Relaxed point defects in InGa3P4 (P-43m)

Each is one defect in a periodic cell, named by the atoms that it adds and removes. Nearby atoms may have rearranged, and its site needn't be the most stable one. Unless it was free, the lattice is the bulk crystal's, which may come from another functional.

One interstitial In atom (Ga18In7P24, charge +3), loosely relaxed in r2SCAN+rVV10:
49
Lattice="-5.5497 -5.5497 5.5497 -5.5497 5.5497 5.5497 -5.5497 0 -11.0993" pbc="T T T"
P -6.971 1.402 -7.006
Ga -8.309 -2.578 -5.543
In -5.52 0.015 -5.527
Ga -8.314 2.617 -5.542
P -9.696 -4.054 -4.062
P -6.941 -1.41 -4.071
P -9.654 1.401 -4.074
Ga -5.516 -2.759 -2.754
Ga -8.273 0.012 -2.754
Ga -2.779 -0.003 -2.778
Ga -10.988 2.871 -2.847
Ga -11.192 -2.679 -2.684
Ga -5.424 2.694 -2.679
P -9.586 -1.478 -1.468
P -12.482 1.487 -1.474
P -6.939 -4.065 -1.407
P -4.09 -1.421 -1.439
P -6.972 1.458 -1.429
P -9.638 4.1 -1.396
Ga -8.279 -2.769 0.033
In -13.869 0.019 0.014
In -10.855 0.011 0.014
In -5.536 -0.005 0.007
In -0.224 0.01 -0.002
Ga -8.28 2.78 0.017
P -9.62 -4.101 1.433
P -4.101 1.459 1.445
P -6.992 4.134 1.444
P -12.483 -1.473 1.481
P -1.49 -1.48 1.484
P -6.984 -1.419 1.454
P -9.589 1.491 1.495
Ga -5.654 2.692 2.696
Ga -5.56 -2.756 2.77
Ga -8.298 -0.003 2.791
Ga -2.799 0.014 2.77
Ga -13.845 0.028 2.957
P -7.036 -4.059 4.069
P -9.628 -1.419 4.122
P -4.128 -1.411 4.085
P -7.005 1.446 4.134
P -4.136 4.076 4.077
In -5.548 0.014 5.54
Ga -8.346 2.778 5.532
Ga -8.339 -2.768 5.551
In -11.086 -0.011 5.554
P -6.984 -1.445 6.963
P -9.69 1.485 6.971
Ga -8.334 0.027 8.157

One interstitial In atom (Ga18In7P24, charge +1), loosely relaxed in r2SCAN+rVV10:
49
Lattice="-5.5497 -5.5497 5.5497 -5.5497 5.5497 5.5497 -5.5497 0 -11.0993" pbc="T T T"
P -6.991 -1.423 -9.614
P -7.008 1.457 -6.984
Ga -8.536 -2.592 -5.695
In -5.57 0.034 -5.533
Ga -8.348 2.772 -5.541
P -9.714 -4.123 -4.118
P -7.006 -1.403 -4.093
P -9.685 1.458 -4.091
Ga -11.161 -2.799 -2.82
Ga -8.316 0.055 -2.787
Ga -2.72 0.071 -2.761
Ga -11.158 2.728 -2.756
Ga -5.555 2.767 -2.755
Ga -5.401 -2.596 -2.568
P -9.516 -1.611 -1.6
P -6.985 -4.128 -1.384
P -12.585 1.409 -1.431
P -7.013 1.464 -1.42
P -3.98 -1.285 -1.312
P -9.781 3.947 -1.302
In -10.896 -0.227 -0.206
Ga -8.304 -2.809 0.04
In -5.564 0.066 0.046
Ga -8.318 2.74 0.08
P -7.016 -1.411 1.429
In -12.494 1.373 1.392
P -4.109 1.516 1.44
P -9.663 -4.105 1.46
P -12.548 -1.46 1.451
P -9.67 1.413 1.477
P -7.004 4.127 1.47
Ga -5.58 -2.739 2.728
Ga -2.778 0.076 2.729
Ga -8.332 -0.011 2.813
Ga -5.568 2.792 2.79
Ga -14.085 -0.141 2.985
P -4.229 -1.281 3.972
P -6.956 -4.052 4.114
P -9.653 -1.453 4.106
P -7.036 1.484 4.11
P -4.12 4.091 4.109
Ga -8.322 -2.749 5.541
In -5.573 5.517 5.52
In -11.066 -0.035 5.573
In -5.606 0.059 5.557
Ga -8.301 2.802 5.605
P -7.015 -1.415 6.988
P -9.666 1.467 7
Ga -8.375 -0.015 8.324

One interstitial In atom (Ga18In7P24, charge +2, atomic moments summing to 0.6 μB), relaxed in r2SCAN+rVV10:
49
Lattice="-5.5497 -5.5497 5.5497 -5.5497 5.5497 5.5497 -5.5497 0 -11.0993" pbc="T T T"
P -6.973 1.414 -7.003
Ga -8.313 -2.602 -5.542
In -5.52 0.015 -5.536
Ga -8.315 2.638 -5.543
P -6.95 -1.405 -4.075
P -9.649 1.412 -4.078
P -9.72 -4.026 -4.045
Ga -5.519 -2.75 -2.759
Ga -8.285 0.011 -2.752
Ga -2.765 -0.01 -2.783
Ga -10.999 2.875 -2.844
Ga -11.178 -2.673 -2.69
Ga -5.441 2.681 -2.681
P -9.593 -1.467 -1.45
P -12.455 1.522 -1.488
P -6.939 -4.059 -1.408
P -4.087 -1.423 -1.442
P -6.98 1.441 -1.416
P -9.629 4.115 -1.415
Ga -8.287 -2.771 0.037
In -13.864 0.007 0.011
In -10.884 0.017 0.019
In -5.536 -0.014 0.007
In -0.19 0.017 -0.009
Ga -8.292 2.781 0.01
P -9.617 -4.115 1.441
P -4.094 1.439 1.434
P -6.988 4.113 1.437
P -12.446 -1.498 1.509
P -1.481 -1.464 1.466
P -6.987 -1.42 1.459
P -9.601 1.493 1.494
Ga -5.635 2.681 2.695
Ga -5.557 -2.75 2.774
Ga -8.315 -0.007 2.795
Ga -2.786 0.013 2.77
Ga -13.837 0.034 2.928
P -7.027 -4.058 4.068
P -9.635 -1.439 4.129
P -4.123 -1.405 4.089
P -7.008 1.434 4.124
P -4.176 4.053 4.052
Ga -8.336 2.778 5.53
Ga -8.331 -2.77 5.557
In -11.087 -0.012 5.555
In -5.551 0.015 5.551
P -6.994 -1.432 6.981
P -9.688 1.49 6.972
Ga -8.338 0.037 8.187

P in place of one Ga atom (Ga17In6P25, charge +1, atomic moments summing to 0.5 μB), loosely relaxed in r2SCAN+rVV10:
48
Lattice="-5.5497 -5.5497 5.5497 -5.5497 5.5497 5.5497 -5.5497 0 -11.0993" pbc="T T T"
P -6.957 1.482 -7.039
In -5.509 0.013 -5.567
Ga -8.32 -2.734 -5.55
In -11.097 -0.017 -5.542
Ga -8.331 2.819 -5.55
P -9.683 -4.081 -4.063
P -6.977 -1.424 -4.124
P -9.648 1.44 -4.121
P -11.104 -2.76 -2.779
Ga -8.311 0.004 -2.802
Ga -2.774 -0.009 -2.774
Ga -11.1 2.774 -2.776
Ga -5.556 2.769 -2.77
Ga -13.899 0.011 -2.747
P -9.647 -1.474 -1.455
P -6.981 -4.099 -1.447
P -4.099 -1.453 -1.448
P -12.552 1.441 -1.431
P -6.998 1.43 -1.441
P -9.649 4.092 -1.448
Ga -8.302 -2.802 0.015
In -11.106 -0.013 -0.006
In -5.549 -0.014 -0.008
In -0.037 0.013 0.015
Ga -8.32 2.762 0.002
P -12.547 -1.436 1.449
P -6.991 -1.438 1.445
P -9.647 1.426 1.429
P -4.125 1.448 1.446
P -6.999 4.096 1.449
P -9.653 -4.101 1.452
Ga -2.782 0.004 2.733
Ga -5.548 -2.774 2.77
Ga -13.865 -0.001 2.812
Ga -8.328 -0.01 2.776
Ga -11.084 2.771 2.757
Ga -5.568 2.768 2.794
P -6.995 -4.098 4.101
P -9.664 -1.443 4.105
P -4.099 -1.432 4.1
P -7.006 1.424 4.123
P -4.126 4.123 4.122
Ga -8.353 -2.802 5.536
Ga -8.332 2.763 5.549
In -11.102 -0.012 5.556
P -7.018 -1.466 7.01
P -9.658 1.437 6.993
P -7 4.094 6.997

P in place of one In atom (Ga18In5P25, charge +2), relaxed in r2SCAN+rVV10:
48
Lattice="-5.5497 -5.5497 5.5497 -5.5497 5.5497 5.5497 -5.5497 0 -11.0993" pbc="T T T"
Ga -8.311 0.091 -8.328
P -7.024 1.49 -6.951
Ga -8.336 -2.79 -5.617
In -5.574 -0.008 -5.514
Ga -8.348 2.818 -5.477
P -9.795 -4.236 -4.253
P -7.034 -1.496 -4.112
P -12.568 -1.422 -4.074
P -9.65 1.433 -4.102
Ga -11.155 -2.794 -2.786
Ga -2.767 -0.056 -2.757
Ga -8.319 -0.025 -2.771
Ga -5.54 2.748 -2.763
Ga -11.03 2.827 -2.816
P -7.015 -4.126 -1.488
P -9.646 -1.505 -1.482
P -12.512 1.499 -1.502
P -4.14 -1.433 -1.444
P -7 1.425 -1.437
P -9.659 4.126 -1.431
P -15.337 -1.275 -1.304
In -11.076 -0.003 -0.06
Ga -8.322 -2.818 -0.004
Ga -8.323 2.764 -0.002
In -5.57 -0.004 0.053
P -1.307 -1.268 1.293
P -12.506 -1.434 1.436
P -9.646 1.424 1.432
P -6.986 4.127 1.424
P -9.632 -4.127 1.479
P -7 -1.507 1.479
P -4.134 1.498 1.494
Ga -13.881 -0.057 2.749
Ga -5.491 -2.796 2.783
Ga -8.327 -0.025 2.767
Ga -11.105 2.748 2.754
Ga -5.616 2.825 2.808
P -9.612 -1.496 4.106
P -4.076 -1.423 4.068
P -6.996 1.433 4.098
P -6.855 -4.237 4.25
P -5.55 -5.533 5.547
In -11.072 -0.007 5.505
In -5.546 0.006 5.545
Ga -8.3 2.818 5.47
Ga -8.31 -2.788 5.613
P -9.623 1.49 6.945
Ga -8.335 0.089 8.32

P in place of one In atom (Ga18In5P25, charge +1, atomic moments summing to 0.5 μB), loosely relaxed in r2SCAN+rVV10:
48
Lattice="-5.5497 -5.5497 5.5497 -5.5497 5.5497 5.5497 -5.5497 0 -11.0993" pbc="T T T"
Ga -8.299 0.064 -8.343
P -7.009 1.473 -6.966
Ga -8.343 -2.791 -5.597
In -5.565 -0.008 -5.526
Ga -8.348 2.806 -5.511
P -9.749 -4.181 -4.193
P -7.024 -1.482 -4.111
P -12.56 -1.427 -4.08
P -9.649 1.436 -4.104
Ga -11.132 -2.792 -2.785
Ga -8.32 -0.018 -2.772
Ga -2.759 -0.03 -2.753
Ga -11.05 2.819 -2.812
Ga -5.544 2.76 -2.771
P -7.011 -4.116 -1.474
P -9.65 -1.48 -1.47
P -12.525 1.487 -1.491
P -4.123 -1.438 -1.445
P -6.995 1.429 -1.439
P -9.654 4.122 -1.439
Ga -8.323 -2.798 -0.001
In -11.088 0.002 -0.043
In -5.561 -0.01 0.036
Ga -8.323 2.769 -0.002
P -1.336 -1.32 1.327
P -12.527 -1.435 1.435
P -9.65 1.431 1.436
P -6.987 4.124 1.431
P -9.638 -4.118 1.466
P -6.995 -1.49 1.477
P -4.124 1.478 1.474
Ga -13.89 -0.025 2.744
Ga -5.513 -2.804 2.793
Ga -8.326 -0.018 2.77
Ga -11.105 2.759 2.763
Ga -5.592 2.809 2.796
P -9.626 -1.478 4.105
P -4.079 -1.427 4.07
P -6.994 1.435 4.099
P -6.912 -4.193 4.209
P -4.203 4.2 4.196
P -5.547 -5.538 5.545
In -11.08 0 5.517
In -5.545 0.001 5.545
Ga -8.297 2.81 5.497
Ga -8.311 -2.786 5.593
P -9.63 1.476 6.962
Ga -8.346 0.053 8.333

Ga in place of one P atom (Ga19In6P23, charge -2), loosely relaxed in r2SCAN+rVV10:
48
Lattice="-5.5497 -5.5497 5.5497 -5.5497 5.5497 5.5497 -5.5497 0 -11.0993" pbc="T T T"
P -7.01 1.468 -6.999
In -5.538 0.018 -5.596
Ga -8.33 2.76 -5.553
In -11.058 -5.527 -5.531
Ga -8.341 -2.774 -5.548
In -11.085 -0.028 -5.548
Ga -9.636 -4.082 -4.087
P -6.96 -1.4 -4.121
P -9.654 1.442 -4.109
Ga -11.089 -2.771 -2.796
Ga -5.572 -2.758 -2.767
Ga -13.888 0.011 -2.757
Ga -8.325 -0.008 -2.775
Ga -2.771 0.002 -2.798
Ga -11.099 2.762 -2.784
Ga -5.533 2.751 -2.8
P -12.534 1.465 -1.459
P -6.973 -4.112 -1.418
P -9.673 -1.396 -1.409
P -4.097 -1.445 -1.449
P -6.988 1.44 -1.443
P -9.638 4.063 -1.424
Ga -8.318 -2.752 -0.019
In -11.134 0.018 0.025
In -5.542 -0.006 -0.01
Ga -8.344 2.745 0.015
P -9.634 -4.109 1.414
P -6.994 -1.429 1.447
P -4.092 1.445 1.407
P -6.993 4.081 1.44
P -12.533 -1.479 1.463
P -9.671 1.443 1.476
Ga -2.753 0.014 2.743
Ga -5.553 -2.763 2.786
Ga -13.9 -0.009 2.762
Ga -8.333 0.001 2.78
Ga -5.534 2.75 2.76
P -7.003 -4.124 4.081
P -9.656 -1.451 4.099
P -4.079 -1.41 4.062
P -6.99 1.432 4.107
P -4.124 4.076 4.084
Ga -8.301 -2.768 5.533
In -11.095 -0.004 5.561
Ga -8.33 2.76 5.56
P -7.024 -1.413 7.004
P -9.671 1.443 7.007
P -6.999 4.087 6.965

Ga in place of one P atom (Ga19In6P23, charge -1, atomic moments summing to 0.6 μB), relaxed in r2SCAN+rVV10:
48
Lattice="-5.5497 -5.5497 5.5497 -5.5497 5.5497 5.5497 -5.5497 0 -11.0993" pbc="T T T"
P -6.998 -1.449 -9.638
P -7.02 1.457 -6.972
Ga -8.335 -2.778 -5.611
In -5.526 0.006 -5.58
In -11.084 -0.017 -5.546
Ga -8.323 2.762 -5.532
Ga -9.587 -4.052 -4.055
P -6.979 -1.424 -4.135
P -9.648 1.441 -4.105
Ga -11.172 -2.794 -2.81
Ga -5.57 -2.769 -2.782
Ga -8.323 -0.021 -2.78
Ga -2.764 -0.003 -2.781
Ga -5.525 2.741 -2.787
Ga -11.076 2.758 -2.774
P -9.683 -1.44 -1.451
P -12.519 1.458 -1.473
P -6.993 -4.122 -1.448
P -15.187 -1.437 -1.441
P -4.103 -1.444 -1.447
P -6.989 1.431 -1.445
P -9.63 4.051 -1.412
Ga -8.326 -2.768 -0.03
In -11.119 -0.001 0.007
In -5.538 0.003 0.002
In -0.023 -0.012 -0.009
Ga -8.325 2.739 0.025
P -9.627 -4.113 1.428
P -7.004 -1.432 1.433
P -4.093 1.464 1.427
P -6.983 4.096 1.448
P -12.508 -1.495 1.456
P -9.664 1.433 1.463
Ga -5.555 -2.743 2.771
Ga -13.891 -0.079 2.753
Ga -8.327 0.003 2.778
Ga -2.77 0.032 2.766
Ga -5.536 2.778 2.781
P -6.998 -4.083 4.1
P -9.657 -1.443 4.096
P -4.091 -1.405 4.059
P -6.985 1.444 4.112
Ga -8.324 -2.743 5.546
In -11.097 0.005 5.548
Ga -8.322 2.776 5.555
P -7.034 -1.4 6.997
P -9.676 1.461 7
Ga -8.33 0.036 8.324

In in place of one P atom (Ga18In7P23, charge -2), loosely relaxed in r2SCAN+rVV10:
48
Lattice="-5.5497 -5.5497 5.5497 -5.5497 5.5497 5.5497 -5.5497 0 -11.0993" pbc="T T T"
P -7.032 1.469 -6.989
Ga -8.271 -2.689 -5.623
In -5.524 0.034 -5.613
In -11.082 -0.031 -5.545
Ga -8.34 2.753 -5.542
In -9.632 -4.079 -4.081
P -6.935 -1.372 -4.121
P -9.653 1.437 -4.108
Ga -5.57 -2.755 -2.764
Ga -8.324 -0.005 -2.774
Ga -2.776 -0.005 -2.815
Ga -5.515 2.73 -2.802
Ga -11.086 2.757 -2.794
Ga -11.166 -2.685 -2.722
P -4.093 -1.447 -1.451
P -12.516 1.47 -1.473
P -6.952 -4.11 -1.396
P -9.673 -1.367 -1.382
P -6.985 1.437 -1.443
P -9.636 4.031 -1.397
Ga -8.314 -2.746 -0.016
In -11.142 0.038 0.049
In -5.541 -0.013 -0.018
Ga -8.344 2.72 0.034
P -9.623 -4.112 1.401
P -6.995 -1.419 1.448
P -4.093 1.448 1.382
P -6.991 4.068 1.44
P -12.508 -1.508 1.464
P -9.671 1.44 1.499
Ga -2.756 0.035 2.714
Ga -5.531 2.732 2.748
Ga -5.558 -2.753 2.783
Ga -13.825 -0.093 2.839
Ga -8.333 -0.001 2.793
P -4.078 -1.379 4.032
P -7.026 -4.116 4.055
P -9.657 -1.454 4.099
P -6.988 1.43 4.112
P -4.118 4.049 4.062
Ga -8.302 -2.763 5.529
In -5.588 5.491 5.483
In -11.088 -0.015 5.575
Ga -8.344 2.746 5.563
P -7.054 -1.382 7.005
P -9.686 1.446 7.018
P -7.02 4.063 6.97
Ga -8.356 0.032 8.351

In in place of one P atom (Ga18In7P23, charge -1, atomic moments summing to 0.6 μB), loosely relaxed in r2SCAN+rVV10:
48
Lattice="-5.5497 -5.5497 5.5497 -5.5497 5.5497 5.5497 -5.5497 0 -11.0993" pbc="T T T"
P -7.043 1.459 -6.959
P -9.634 4.087 -7.009
Ga -8.267 -2.692 -5.686
In -5.508 0.026 -5.596
In -11.084 -0.019 -5.545
Ga -8.333 2.755 -5.518
In -9.59 -4.05 -4.053
P -6.954 -1.394 -4.139
P -9.651 1.435 -4.105
Ga -5.569 -2.764 -2.781
Ga -8.323 -0.017 -2.78
Ga -2.766 -0.011 -2.792
Ga -5.506 2.721 -2.786
Ga -11.064 2.753 -2.781
Ga -11.25 -2.709 -2.741
P -12.5 1.461 -1.486
P -6.977 -4.12 -1.431
P -9.687 -1.413 -1.428
P -4.101 -1.446 -1.449
P -6.984 1.425 -1.444
P -9.626 4.016 -1.381
Ga -8.325 -2.762 -0.029
In -11.123 0.02 0.03
In -5.537 -0.005 -0.004
Ga -8.318 2.713 0.046
P -9.612 -4.116 1.421
P -7.006 -1.427 1.433
P -4.093 1.467 1.404
P -12.481 -1.525 1.456
P -9.661 1.431 1.488
P -6.98 4.086 1.451
Ga -2.769 0.053 2.737
Ga -5.56 -2.736 2.769
Ga -13.82 -0.166 2.824
Ga -8.326 -0.001 2.788
Ga -5.534 2.761 2.769
P -4.092 -1.371 4.026
P -7.016 -4.078 4.083
P -9.657 -1.446 4.096
P -6.985 1.442 4.113
Ga -8.325 -2.736 5.544
In -5.648 5.456 5.464
In -11.092 -0.004 5.558
Ga -8.335 2.761 5.555
P -7.067 -1.366 6.999
P -9.693 1.465 7.006
P -7.015 4.077 7.014
Ga -8.353 0.059 8.334

P in place of one Ga atom (Ga35In12P49, charge +2), relaxed in r2SCAN+rVV10:
96
Lattice="5.5497 11.0993 5.5497 5.5497 5.5497 -11.0993 -5.5497 11.0993 -5.5497" pbc="T T T"
P 1.36 18.164 -15.138
Ga 2.77 16.644 -13.798
P 4.103 12.538 -12.54
P 1.438 15.181 -12.53
P 4.079 23.622 -12.542
In -0.005 11.107 -11.095
Ga -2.769 13.879 -11.108
Ga 2.789 13.866 -11.079
In 0.052 16.652 -11.085
Ga 2.775 19.365 -11.085
P 6.991 12.575 -9.655
P -1.44 15.225 -9.679
P 4.107 15.216 -9.656
P 4.09 20.758 -9.677
P 4.198 9.605 -9.593
P 1.465 12.522 -9.644
P 1.447 18.096 -9.623
Ga -0.016 8.34 -8.321
P 5.553 8.328 -8.32
Ga 2.786 11.115 -8.255
Ga 0.003 13.883 -8.316
Ga 5.553 13.903 -8.321
Ga 2.788 16.641 -8.304
Ga 0.009 19.433 -8.299
Ga 5.553 19.422 -8.322
Ga 2.778 22.188 -8.321
Ga 5.554 24.952 -8.324
P 4.194 7.068 -7.056
P 6.904 9.603 -7.05
P 1.431 9.671 -6.99
P -1.48 12.56 -6.976
P 4.109 12.582 -6.988
P 1.439 15.213 -6.983
P 6.998 15.219 -6.99
P 4.099 18.113 -6.99
P 1.449 20.763 -6.985
P 7.013 20.767 -6.972
P 4.101 23.645 -6.999
Ga 8.314 13.868 -5.562
Ga -2.78 13.955 -5.559
In 5.541 16.657 -5.559
In 11.051 16.658 -5.56
Ga 8.325 19.37 -5.559
Ga -2.779 8.332 -5.543
Ga 2.781 8.408 -5.536
In -0.01 11.128 -5.536
In 5.506 11.125 -5.536
Ga 2.769 13.896 -5.532
In 0.007 16.677 -5.548
Ga 2.771 19.431 -5.536
P 1.464 7.011 -4.141
P -1.472 9.69 -4.103
P 4.119 9.671 -4.078
P 7.008 12.53 -4.117
P 1.448 12.553 -4.101
P -1.433 15.213 -4.102
P 4.114 15.22 -4.103
P 9.667 15.183 -4.117
P 1.445 18.105 -4.087
P 6.986 18.108 -4.099
P 4.102 20.771 -4.102
Ga 2.788 5.571 -2.789
Ga 0.003 8.341 -2.778
Ga 2.777 11.122 -2.758
Ga 0.018 13.884 -2.769
Ga 5.565 13.885 -2.788
Ga 8.339 16.648 -2.845
Ga 2.779 16.654 -2.769
Ga -0.016 19.427 -2.768
Ga 2.763 22.204 -2.774
P 1.436 4.128 -1.471
P 7.029 15.238 -1.456
P 4.099 7.007 -1.446
P 1.444 9.669 -1.448
P -1.435 12.555 -1.446
P 4.121 12.565 -1.446
P 1.449 15.214 -1.441
P 4.101 18.111 -1.443
P 1.433 20.775 -1.42
In 0.043 5.576 -0.008
Ga 2.781 8.345 -0.007
In 0.013 11.104 0.012
In 5.551 11.109 0.001
Ga 2.784 13.885 -0.004
In 0.006 16.652 -0.002
In 5.551 16.66 -0.017
P 4.106 9.664 1.443
P 1.452 12.561 1.441
P 7.002 12.556 1.438
P 4.113 15.22 1.434
P 1.451 18.095 1.444
Ga 2.771 5.562 2.717
Ga 5.555 13.887 2.747
Ga 2.768 11.099 2.761
Ga 2.781 16.645 2.769
P 4.107 12.559 4.075
